Relaxed structures from a DFT study of gaseous AlCl2(NiPr2); name: dichloro(diisopropylamido)aluminium

They can include metastable forms and fragments. An ion may have rearranged or come apart. Learned potentials proposed many of the starting structures.

The neutral form of AlCl2(NiPr2) (1 Al, 6 C, 2 Cl, 14 H and 1 N atoms, singlet), relaxed in ωB97X-D3(BJ):
24
pbc="F F F"
Al 1.13 1.797 1.02
Cl 2.694 2.747 0.014
Cl 0.675 2.551 2.914
C 0.203 0.844 -2.09
C 0.452 -0.156 -0.958
C 1.847 -0.781 -1.046
N 0.215 0.452 0.364
C -0.874 -0.138 1.165
C -2.242 0.03 0.497
C -0.593 -1.597 1.538
H -0.817 1.254 -2.024
H 0.322 0.366 -3.075
H 0.916 1.683 -2.038
H -0.278 -0.972 -1.078
H 1.99 -1.52 -0.243
H 1.994 -1.286 -2.015
H 2.629 -0.011 -0.95
H -0.906 0.433 2.108
H -2.442 1.092 0.287
H -2.303 -0.524 -0.454
H -3.041 -0.35 1.152
H -1.383 -1.985 2.201
H 0.371 -1.684 2.063
H -0.559 -2.247 0.649

The cation of AlCl2(NiPr2) (1 Al, 6 C, 2 Cl, 14 H and 1 N atoms, charge +1, doublet), relaxed in ωB97X-D3(BJ):
24
pbc="F F F"
Al -1.439 1.017 1.001
Cl -1.239 0.995 3.036
Cl -2.851 1.878 -0.201
C 1.014 2.196 -0.031
C 1.203 0.681 -0.09
C 2.128 0.154 1.029
N -0.099 0.066 0.07
C -0.399 -1.245 -0.47
C -1.509 -1.859 0.38
C -0.808 -1.074 -1.949
H 1.978 2.718 -0.099
H 0.585 2.502 0.948
H 0.37 2.561 -0.845
H 1.613 0.369 -1.065
H 3.124 0.6 0.893
H 1.746 0.44 2.02
H 2.23 -0.939 0.985
H 0.521 -1.852 -0.425
H -2.427 -1.235 0.34
H -1.806 -2.842 -0.012
H -1.198 -1.989 1.427
H -0.007 -0.608 -2.538
H -1.72 -0.465 -2.036
H -1.01 -2.071 -2.368

The anion of AlCl2(NiPr2) (1 Al, 6 C, 2 Cl, 14 H and 1 N atoms, charge -1, doublet), relaxed in ωB97X-D3(BJ):
24
pbc="F F F"
Al 1.28 1.626 1.335
Cl 2.77 2.578 0.006
Cl -0.149 3.222 1.932
C 0.198 0.895 -1.973
C 0.488 -0.177 -0.911
C 1.871 -0.808 -1.128
N 0.331 0.332 0.444
C -0.776 -0.221 1.215
C -2.152 0.112 0.619
C -0.631 -1.728 1.488
H -0.814 1.307 -1.832
H 0.27 0.48 -2.996
H 0.915 1.725 -1.882
H -0.252 -0.984 -1.068
H 2.035 -1.619 -0.4
H 1.97 -1.223 -2.148
H 2.661 -0.056 -0.983
H -0.741 0.275 2.203
H -2.251 1.203 0.512
H -2.283 -0.349 -0.375
H -2.968 -0.254 1.266
H -1.444 -2.097 2.138
H 0.333 -1.926 1.983
H -0.662 -2.315 0.554
